Relaxed surfaces of Ba2CaO3 (P-3m1)

Miller indices refer to the conventional cell with roughly a = 3.7 Å, c = 9.2 Å. A slab's termination, or an adsorbate's site, needn't be the most stable one. Unless it was free, the lattice is the bulk crystal's, which may come from another functional.

A (11-20) slab (8 Ba, 4 Ca and 12 O atoms), relaxed in r2SCAN with the first 12 atoms held:
24
Lattice="6.4566 0 0 0 9.2813 0 0 0 21.3916" pbc="T T F"
Ca 3.228 0 9.764
O 1.076 1.314 9.764
Ba 5.38 2.974 9.764
O 3.228 4.641 9.764
Ba 1.076 6.307 9.764
O 5.38 7.968 9.764
Ca 0 0 11.628
O 4.304 1.314 11.628
Ba 2.152 2.974 11.628
O 0 4.641 11.628
Ba 4.304 6.307 11.628
O 2.152 7.968 11.628
Ba 2.151 2.968 7.964
Ba 4.305 6.313 7.964
O 0 4.641 8.1
O 4.38 1.294 8.249
O 2.076 7.987 8.249
Ca 0 0 8.341
Ca 3.228 0 13.051
O 1.152 1.294 13.143
O 5.305 7.987 13.143
O 3.228 4.641 13.291
Ba 5.38 2.968 13.428
Ba 1.077 6.313 13.428

A (11-20) slab (8 Ba, 4 Ca and 12 O atoms), relaxed in r2SCAN with the first 12 atoms held:
24
Lattice="6.4566 0 0 0 9.2813 0 0 0 21.3916" pbc="T T F"
Ba 2.151 2.968 6.714
Ba 4.305 6.313 6.714
O 0 4.641 6.85
O 4.38 1.294 6.999
O 2.076 7.987 6.999
Ca 0 0 7.091
Ca 3.228 0 8.514
O 1.076 1.314 8.514
Ba 5.38 2.974 8.514
O 3.228 4.641 8.514
Ba 1.076 6.307 8.514
O 5.38 7.968 8.514
Ca 0 0 10.643
O 4.389 1.483 10.624
Ba 2.088 3.101 10.64
Ba 4.368 6.18 10.64
O 2.068 7.799 10.624
O 0 4.641 11.171
Ca 3.228 0 11.874
O 1.266 1.241 12.035
O 5.191 8.041 12.035
O 3.228 4.641 12.297
Ba 5.298 2.934 12.544
Ba 1.158 6.347 12.544

A (11-20) slab with H added as an adsorbate (8 Ba, 4 Ca, 1 H and 12 O atoms, net moment 0.7 μB), relaxed in r2SCAN with the first 12 atoms held:
25
Lattice="6.4566 0 0 0 9.2813 0 0 0 21.3916" pbc="T T F"
Ba 2.151 2.968 6.714
Ba 4.305 6.313 6.714
O 0 4.641 6.85
O 4.38 1.294 6.999
O 2.076 7.987 6.999
Ca 0 0 7.091
Ca 3.228 0 8.514
O 1.076 1.314 8.514
Ba 5.38 2.974 8.514
O 3.228 4.641 8.514
Ba 1.076 6.307 8.514
O 5.38 7.968 8.514
Ca 0.136 0.039 10.493
Ba 4.401 6.218 10.509
Ba 2.059 3.173 10.628
O 2.248 7.982 10.572
O 4.511 1.573 10.749
O 0.03 4.708 11.175
O 5.505 8 11.879
Ca 3.58 9.237 11.944
O 1.41 1.191 12.19
O 3.226 4.699 12.17
Ba 1.145 6.519 12.545
Ba 5.129 3.219 12.673
H 1.119 0.93 13.072

A (11-20) slab with H added as an adsorbate (8 Ba, 4 Ca, 1 H and 12 O atoms, net moment 0.7 μB), relaxed in r2SCAN with the first 12 atoms held:
25
Lattice="6.4566 0 0 0 9.2813 0 0 0 21.3916" pbc="T T F"
Ba 2.151 2.968 6.714
Ba 4.305 6.313 6.714
O 0 4.641 6.85
O 4.38 1.294 6.999
O 2.076 7.987 6.999
Ca 0 0 7.091
Ca 3.228 0 8.514
O 1.076 1.314 8.514
Ba 5.38 2.974 8.514
O 3.228 4.641 8.514
Ba 1.076 6.307 8.514
O 5.38 7.968 8.514
Ca 0.008 0.006 10.473
Ba 2.192 3.136 10.635
Ba 4.279 6.161 10.609
O 4.392 1.477 10.675
O 2.076 7.82 10.652
O 6.454 4.633 11.201
O 1.213 1.291 11.923
O 5.253 7.996 11.911
Ca 3.232 9.276 11.908
O 3.205 4.653 12.526
Ba 5.67 2.699 12.63
Ba 0.79 6.576 12.631
H 3.341 4.807 13.469

A (11-20) slab (8 Ba, 4 Ca and 12 O atoms), relaxed in r2SCAN with the first 12 atoms held:
24
Lattice="6.4566 0 0 0 9.2813 0 0 0 21.3916" pbc="T T F"
Ba 2.151 2.968 6.714
Ba 4.305 6.313 6.714
O 0 4.641 6.85
O 4.38 1.294 6.999
O 2.076 7.987 6.999
Ca 0 0 7.091
Ca 3.228 0 8.514
O 1.076 1.314 8.514
Ba 5.38 2.974 8.514
O 3.228 4.641 8.514
Ba 1.076 6.307 8.514
O 5.38 7.968 8.514
O 4.328 1.447 10.59
Ba 2.135 3.109 10.62
O 1.994 7.789 10.63
Ca 6.403 9.225 10.592
Ba 4.356 6.145 10.688
O 6.41 4.542 11.151
Ca 3.146 9.268 11.856
O 1.122 1.28 12.012
O 5.078 8.085 12.018
O 3.06 4.731 12.311
Ba 5.452 2.73 12.52
Ba 1.131 6.266 12.564
